Relaxed point defects in In7Te10 (R32)

Each is one defect in a periodic cell, named by the atoms that it adds and removes. Nearby atoms may have rearranged, and its site needn't be the most stable one. Unless it was free, the lattice is the bulk crystal's, which may come from another functional.

In in place of one Te atom (In29Te39, charge +3), relaxed in r2SCAN+rVV10:
68
Lattice="-7.4991 -12.9888 0 -14.9981 0 0 0 -8.6592 -12.6777" pbc="T T T"
Te -3.589 -14.14 -12.228
In -14.734 -19.863 -11.505
In -17.054 -16.405 -11.486
In -5.494 -16.238 -11.506
In -12.858 -15.872 -11.467
Te -14.241 -13.396 -11.55
In -14.993 -9.399 -11.498
Te -11.891 -19.984 -11.424
Te -18.868 -18.599 -11.425
In -11.795 -11.894 -11.155
In -4.43 -9.849 -11.141
Te -16.955 -10.866 -10.175
Te -12.467 -9.275 -10.247
In -9.141 -17.489 -9.708
Te -9.893 -13.089 -9.566
Te -6.365 -10.928 -9.527
Te -6.709 -15.34 -9.242
Te -8.326 -6.868 -8.88
Te -12.468 -16.723 -8.787
Te -16.908 -15.409 -8.824
In -19.459 -16.313 -7.902
In -11.813 -14.106 -7.876
In -6.356 -8.687 -7.946
In -15.101 -17.363 -7.749
Te -3.776 -7.399 -7.665
Te -14.218 -12.638 -7.633
In -12.858 -10.135 -7.552
In -17.384 -9.835 -7.557
Te -12.038 -6.15 -7.498
Te -7.528 -12.946 -6.392
Te -10.458 -9.487 -6.382
Te -1.512 -4.384 -6.363
Te -18.004 -12.196 -6.311
Te -15.066 -9.009 -6.166
In -14.551 -6.278 -6.097
In -7.346 -15.468 -5.177
Te -19.484 -15.598 -5.138
Te -11.256 -14.249 -5.086
In -9.799 -11.816 -5.09
In -5.388 -11.564 -5.126
Te -6.742 -9.062 -5.132
In -7.408 -4.261 -4.99
In -4.325 -7.566 -4.865
In -13.814 -12.969 -4.812
In -11.474 -5.4 -4.804
Te -4.72 -4.832 -4.141
Te -15.788 -14.782 -3.924
Te -9.051 -6.287 -3.822
Te -13.561 -6.572 -3.315
Te -13.68 -10.765 -3.181
Te -17.446 -8.625 -3.154
Te -0.845 -2.636 -2.53
Te -19.919 -12.44 -2.446
Te -9.239 -11.037 -2.4
In -13.746 -4.295 -1.661
In -19.362 -9.801 -1.568
In -5.498 -5.657 -1.625
In -7.519 -13.07 -1.532
In -11.797 -11.895 -1.544
Te -6.747 -8.211 -1.3
Te -11.233 -2.994 -1.274
In -7.294 -1.713 -1.265
Te -4.455 -1.749 -1.256
In -9.701 -5.379 -1.192
Te -14.85 -8.681 -0.183
Te -10.518 -7.787 -0.119
Te -16.485 -12.929 -0.045
Te -7.405 -4.278 -0.015

In in place of one Te atom (In29Te39, charge -1), loosely relaxed in r2SCAN+rVV10:
68
Lattice="-7.4991 -12.9888 0 -14.9981 0 0 0 -8.6592 -12.6777" pbc="T T T"
Te -10.487 -16.447 -12.664
Te -7.393 -13.062 -12.59
In -14.916 -20.123 -11.847
Te -11.898 -19.868 -11.514
Te -18.716 -18.661 -11.481
In -17.206 -16.232 -11.497
In -12.907 -15.915 -11.485
Te -14.271 -13.402 -11.477
In -15.161 -8.649 -11.329
In -6.255 -17.344 -11.158
In -4.309 -9.685 -11.216
In -11.927 -11.848 -11.128
In -8.972 -9.607 -10.877
Te -12.557 -9.212 -10.295
Te -8.274 -19.089 -10.213
Te -16.845 -10.629 -10.192
Te -6.21 -15.097 -9.576
Te -6.343 -10.721 -9.594
Te -9.973 -12.953 -9.536
Te -8.269 -6.715 -8.867
Te -12.449 -16.73 -8.792
Te -16.777 -15.344 -8.816
In -19.314 -16.203 -7.925
In -11.85 -14.133 -7.895
In -6.348 -8.482 -7.929
In -15.023 -17.278 -7.666
Te -14.244 -12.583 -7.579
In -12.909 -10.085 -7.587
Te -3.762 -7.308 -7.58
In -14.743 -6.116 -7.562
Te -11.907 -6.062 -7.566
In -17.294 -9.73 -7.534
Te -10.43 -9.547 -6.519
Te -8.957 -17.307 -6.383
Te -7.498 -12.99 -6.441
Te -18.05 -12.105 -6.378
Te -14.981 -8.647 -6.285
In -7.273 -15.521 -5.161
In -9.797 -11.874 -5.189
Te -19.44 -15.592 -5.133
Te -11.283 -14.286 -5.1
In -5.438 -11.531 -5.147
Te -6.771 -9.028 -5.144
In -7.53 -4.289 -4.899
In -13.859 -13.044 -4.759
In -4.361 -7.503 -4.791
In -11.816 -5.453 -4.768
Te -4.917 -4.896 -3.901
Te -15.803 -14.805 -3.818
Te -9.279 -6.264 -3.832
Te -17.44 -8.699 -3.224
Te -13.751 -6.564 -3.172
Te -13.864 -10.841 -3.111
Te -19.978 -12.43 -2.471
Te -9.32 -11.008 -2.533
Te -0.779 -2.543 -2.503
In -11.833 -11.92 -1.574
In -19.34 -9.817 -1.589
In -13.76 -4.321 -1.587
In -7.594 -12.983 -1.434
Te -6.717 -8.297 -1.277
In -5.358 -5.782 -1.222
Te -11.229 -3.002 -1.203
Te -4.519 -1.744 -1.249
In -9.691 -5.415 -1.135
In -7.575 -1.515 -0.918
Te -14.955 -8.645 -0.109
Te -17.912 -5.237 -0.097

In in place of one Te atom (In29Te39, charge -3), relaxed in r2SCAN+rVV10:
68
Lattice="-7.4991 -12.9888 0 -14.9981 0 0 0 -8.6592 -12.6777" pbc="T T T"
Te -7.527 -13.034 -12.667
In -14.978 -20.058 -11.777
Te -11.936 -19.887 -11.47
Te -18.71 -18.617 -11.469
In -17.201 -16.182 -11.47
In -12.887 -15.799 -11.439
Te -14.002 -13.245 -11.419
In -11.22 -11.825 -11.293
In -15.121 -8.679 -11.269
In -6.29 -17.357 -11.184
In -4.362 -9.715 -11.185
In -9.066 -9.565 -11.114
Te -12.537 -9.181 -10.298
Te -8.32 -19.083 -10.235
Te -16.878 -10.649 -10.195
Te -6.223 -15.038 -9.738
Te -6.477 -10.704 -9.624
Te -9.853 -13.014 -9.006
Te -12.445 -16.768 -8.788
Te -16.786 -15.306 -8.81
Te -8.296 -6.715 -8.774
In -19.413 -16.092 -7.94
In -6.384 -8.52 -7.888
In -11.878 -14.226 -7.765
In -15.029 -17.246 -7.695
In -12.881 -10.125 -7.688
Te -11.935 -6.004 -7.653
Te -3.78 -7.351 -7.589
In -14.751 -6.129 -7.595
Te -14.243 -12.607 -7.547
In -17.294 -9.764 -7.527
Te -8.946 -17.299 -6.412
Te -7.465 -13.029 -6.405
Te -18.034 -12.125 -6.348
Te -10.612 -9.499 -6.256
Te -14.975 -8.667 -6.341
In -9.826 -11.945 -5.246
Te -19.427 -15.602 -5.12
In -7.258 -15.559 -5.12
Te -6.748 -9.094 -5.107
In -5.414 -11.633 -5.032
Te -11.343 -14.329 -4.936
In -7.522 -4.299 -4.937
In -4.372 -7.543 -4.796
In -11.822 -5.462 -4.837
In -13.866 -13.001 -4.743
Te -9.271 -6.317 -3.952
Te -15.805 -14.806 -3.873
Te -4.934 -4.939 -3.909
Te -17.426 -8.713 -3.239
Te -13.782 -6.531 -3.223
Te -13.898 -10.847 -3.037
Te -9.313 -11.076 -2.546
Te -0.768 -2.568 -2.475
Te -19.932 -12.442 -2.326
Te -11.251 -2.991 -1.76
In -19.319 -9.786 -1.568
In -11.827 -11.925 -1.541
In -13.71 -4.33 -1.545
In -7.594 -13.018 -1.372
Te -6.729 -8.318 -1.313
In -9.808 -5.361 -1.304
In -5.426 -5.76 -1.191
Te -4.539 -1.756 -1.229
In -7.596 -1.513 -1.006
Te -17.918 -5.242 -0.152
Te -14.927 -8.588 -0.036
Te -10.499 -7.7 -0.004

Te in place of one In atom (In27Te41, charge +1), relaxed in r2SCAN+rVV10:
68
Lattice="-7.4991 -12.9888 0 -14.9981 0 0 0 -8.6592 -12.6777" pbc="T T T"
Te -10.473 -16.484 -12.642
In -14.879 -19.833 -11.478
Te -12.045 -19.973 -11.433
Te -18.769 -18.534 -11.405
In -17.241 -16.133 -11.44
In -12.871 -15.93 -11.414
Te -14.171 -13.399 -11.407
In -6.239 -17.129 -11.193
In -11.698 -11.984 -11.154
In -4.586 -9.826 -11.169
Te -15.027 -8.678 -10.905
Te -8.353 -18.862 -10.375
Te -17.055 -10.811 -10.337
Te -12.101 -9.302 -10.344
Te -6.288 -15.021 -9.453
Te -9.841 -13.072 -9.455
Te -6.426 -10.921 -9.464
Te -16.768 -15.31 -8.759
Te -8.346 -6.863 -8.805
Te -12.416 -16.791 -8.744
In -19.324 -16.143 -7.88
In -11.784 -14.174 -7.857
In -6.379 -8.679 -7.873
In -15.032 -17.336 -7.741
In -12.755 -10.084 -7.657
In -14.864 -6.023 -7.66
Te -14.152 -12.569 -7.633
In -17.352 -9.877 -7.632
Te -3.799 -7.425 -7.618
Te -12.016 -6.01 -7.614
Te -14.992 -8.66 -6.581
Te -7.493 -12.982 -6.277
Te -10.441 -9.502 -6.285
Te -1.528 -4.339 -6.256
Te -17.977 -12.149 -6.217
Te -19.488 -15.622 -5.077
In -7.323 -15.532 -5.054
Te -6.733 -9.059 -5.056
Te -11.276 -14.264 -5.041
In -9.776 -11.854 -5.023
In -5.388 -11.562 -5.02
In -7.532 -4.363 -4.971
In -13.824 -12.961 -4.817
In -4.315 -7.527 -4.811
In -11.88 -5.491 -4.802
Te -15.813 -14.797 -3.97
Te -4.903 -4.881 -3.985
Te -9.315 -6.323 -3.924
Te -13.777 -10.726 -3.223
Te -17.381 -8.665 -3.217
Te -13.821 -6.592 -3.201
Te -19.917 -12.402 -2.29
Te -9.296 -11.042 -2.284
Te -0.762 -2.546 -2.317
In -11.92 -11.856 -1.55
In -19.263 -9.733 -1.537
In -13.757 -4.417 -1.533
In -7.504 -13.002 -1.324
Te -6.67 -8.199 -1.31
In -5.342 -5.685 -1.299
Te -11.231 -3.095 -1.272
In -7.381 -1.799 -1.299
Te -4.542 -1.715 -1.282
In -9.742 -5.508 -1.246
Te -16.527 -12.973 -0.058
Te -17.947 -5.153 -0.055
Te -14.991 -8.63 -0.047
Te -7.479 -4.327 -0.005

Te in place of one In atom (In27Te41, charge -1), relaxed in r2SCAN+rVV10:
68
Lattice="-7.4991 -12.9888 0 -14.9981 0 0 0 -8.6592 -12.6777" pbc="T T T"
Te -10.435 -16.512 -12.666
In -14.858 -19.818 -11.464
Te -12.023 -20.003 -11.385
Te -18.809 -18.453 -11.359
In -17.243 -16.112 -11.449
In -12.8 -15.896 -11.399
Te -14.062 -13.37 -11.365
In -6.401 -17.087 -11.079
In -11.585 -11.899 -11.082
In -4.703 -9.865 -11.122
Te -14.902 -9.743 -11.132
Te -8.179 -19.053 -10.472
Te -12.009 -9.229 -10.329
Te -2.405 -11.149 -10.237
Te -6.033 -14.82 -9.558
Te -6.778 -10.769 -9.558
Te -9.789 -13.266 -9.501
Te -16.744 -15.261 -8.771
Te -8.361 -6.818 -8.806
Te -12.382 -16.822 -8.727
In -19.294 -16.132 -7.889
In -15.018 -17.295 -7.784
In -11.756 -14.204 -7.845
In -6.427 -8.662 -7.839
In -14.881 -6.104 -7.835
In -12.745 -10.029 -7.695
In -17.365 -9.918 -7.692
Te -14.098 -12.557 -7.642
Te -3.826 -7.464 -7.598
Te -12.016 -5.992 -7.602
Te -15.016 -8.691 -6.593
Te -7.494 -12.973 -6.291
Te -10.442 -9.527 -6.252
Te -1.473 -4.392 -6.348
Te -17.987 -12.119 -6.13
In -7.307 -15.565 -5.154
Te -19.473 -15.607 -5.084
Te -11.259 -14.278 -5.025
In -9.747 -11.867 -4.963
In -5.414 -11.579 -4.964
Te -6.768 -9.07 -5.025
In -7.53 -4.342 -5.016
In -13.781 -12.934 -4.822
In -4.336 -7.564 -4.792
In -11.904 -5.47 -4.809
Te -15.79 -14.772 -4.01
Te -4.916 -4.897 -4.012
Te -9.315 -6.279 -3.949
Te -13.705 -10.705 -3.219
Te -17.44 -8.712 -3.169
Te -13.744 -6.611 -3.125
Te -0.759 -2.628 -2.468
Te -20 -12.402 -2.242
Te -9.232 -11.148 -2.217
In -11.881 -11.851 -1.507
In -19.341 -9.737 -1.466
In -13.75 -4.383 -1.505
Te -6.702 -8.15 -1.26
In -5.324 -5.685 -1.306
In -9.774 -5.517 -1.258
In -7.398 -1.753 -1.324
Te -4.566 -1.707 -1.26
In -7.528 -13.201 -1.172
Te -11.203 -3.07 -1.244
Te -17.82 -5.22 -0.272
Te -16.512 -12.816 -0.225
Te -7.482 -4.295 -0.054
Te -14.951 -8.602 0

Te in place of one In atom (In27Te41, charge -3), relaxed in r2SCAN+rVV10:
68
Lattice="-7.4991 -12.9888 0 -14.9981 0 0 0 -8.6592 -12.6777" pbc="T T T"
Te -14.784 -17.176 -12.528
Te -10.46 -16.177 -12.253
In -17.212 -16.286 -11.602
In -14.854 -19.747 -11.523
Te -18.813 -18.635 -11.477
In -11.827 -11.413 -11.494
Te -12.006 -19.952 -11.409
Te -14.049 -13.249 -11.372
In -6.357 -17.328 -11.186
In -15.121 -8.697 -11.219
In -4.337 -9.796 -11.123
In -12.13 -15.102 -10.313
Te -8.333 -19.115 -10.225
Te -9.441 -11.745 -10.178
Te -16.824 -10.691 -10.189
Te -12.555 -9.098 -10.12
Te -6.385 -15.108 -9.579
Te -5.994 -11.05 -9.334
Te -16.917 -15.462 -8.868
Te -8.407 -7.084 -8.865
Te -10.89 -13.287 -8.429
Te -12.577 -16.943 -8.323
In -19.455 -16.242 -7.985
In -6.31 -8.714 -7.926
In -15.216 -17.484 -7.813
In -12.729 -10.735 -7.72
Te -3.735 -7.489 -7.615
Te -12.004 -6.08 -7.598
Te -14.692 -12.678 -7.47
In -17.215 -9.906 -7.474
In -14.861 -6.254 -7.516
Te -9.011 -17.328 -6.42
Te -14.888 -8.797 -6.39
Te -7.653 -12.997 -6.349
Te -10.706 -9.599 -6.182
Te -18.043 -12.159 -6.135
Te -19.516 -15.639 -5.205
In -7.359 -15.552 -5.163
In -5.531 -11.591 -5.149
Te -6.819 -9.05 -5.122
In -9.958 -11.96 -4.983
In -7.71 -4.489 -5.022
In -13.822 -13.042 -4.858
Te -11.364 -14.326 -4.845
In -4.346 -7.621 -4.848
In -11.937 -5.503 -4.799
Te -5.002 -4.977 -4.109
Te -15.781 -14.913 -3.899
Te -9.453 -6.385 -3.745
Te -17.431 -8.695 -3.183
Te -13.857 -6.639 -3.183
Te -13.941 -10.907 -3.075
Te -0.754 -2.582 -2.459
Te -20.055 -12.416 -2.436
Te -9.336 -10.994 -2.341
In -19.353 -9.82 -1.592
Te -11.312 -2.988 -1.583
In -11.901 -11.881 -1.531
In -13.793 -4.456 -1.525
In -5.313 -5.774 -1.418
In -7.607 -13.021 -1.321
Te -6.728 -8.261 -1.311
In -7.236 -1.808 -1.289
Te -4.404 -1.738 -1.212
In -9.792 -5.349 -1.106
Te -17.943 -5.252 -0.109
Te -7.341 -4.363 -0.068
Te -8.942 -0.049 -0.038

Te in place of one In atom (In27Te41, charge -2, atomic moments summing to 0.6 μB), relaxed in r2SCAN+rVV10:
68
Lattice="-7.4991 -12.9888 0 -14.9981 0 0 0 -8.6592 -12.6777" pbc="T T T"
Te -7.45 -12.952 -12.664
Te -14.8 -17.149 -12.535
Te -10.514 -16.365 -12.498
Te -11.98 -19.944 -11.454
In -14.814 -19.77 -11.505
In -17.22 -16.186 -11.495
Te -18.759 -18.581 -11.441
Te -14.151 -13.258 -11.417
In -11.86 -11.549 -11.32
In -15.115 -8.633 -11.276
In -6.321 -17.313 -11.13
In -4.35 -9.797 -11.133
In -12.653 -15.662 -10.865
Te -8.329 -19.08 -10.209
Te -16.799 -10.64 -10.203
Te -12.523 -9.044 -10.229
Te -9.681 -12.057 -9.733
Te -6.331 -15.092 -9.525
Te -6.094 -10.994 -9.395
Te -8.425 -7.087 -8.88
Te -16.818 -15.427 -8.767
Te -11.027 -14.221 -8.716
Te -12.606 -17.135 -8.48
In -19.387 -16.195 -7.922
In -6.324 -8.704 -7.906
In -15.218 -17.551 -7.725
Te -14.153 -12.675 -7.661
In -12.899 -10.198 -7.607
Te -3.753 -7.464 -7.58
Te -11.989 -6.05 -7.564
In -17.268 -9.878 -7.511
In -14.837 -6.171 -7.527
Te -9.025 -17.334 -6.365
Te -7.575 -12.976 -6.375
Te -14.979 -8.709 -6.306
Te -17.952 -12.184 -6.197
Te -10.59 -9.525 -6.248
In -7.357 -15.528 -5.163
Te -19.509 -15.617 -5.134
In -9.931 -11.941 -5.078
In -5.431 -11.601 -5.142
Te -6.758 -9.078 -5.097
In -7.681 -4.456 -4.953
In -13.706 -13.054 -4.906
Te -11.256 -14.342 -4.806
In -4.341 -7.568 -4.796
In -11.908 -5.482 -4.757
Te -5.008 -4.945 -3.994
Te -15.75 -14.84 -3.946
Te -9.416 -6.357 -3.736
Te -13.872 -10.88 -3.171
Te -17.423 -8.667 -3.15
Te -13.857 -6.569 -3.162
Te -0.79 -2.53 -2.473
Te -20.013 -12.395 -2.42
Te -9.321 -10.968 -2.429
In -11.866 -11.87 -1.583
In -19.345 -9.791 -1.556
In -13.815 -4.351 -1.543
In -7.611 -12.97 -1.377
Te -11.289 -2.966 -1.428
In -5.378 -5.729 -1.288
In -7.28 -1.765 -1.289
Te -6.73 -8.24 -1.248
Te -4.441 -1.727 -1.226
In -9.829 -5.38 -1.091
Te -16.463 -12.955 -0.064
Te -2.982 -5.18 -0.039
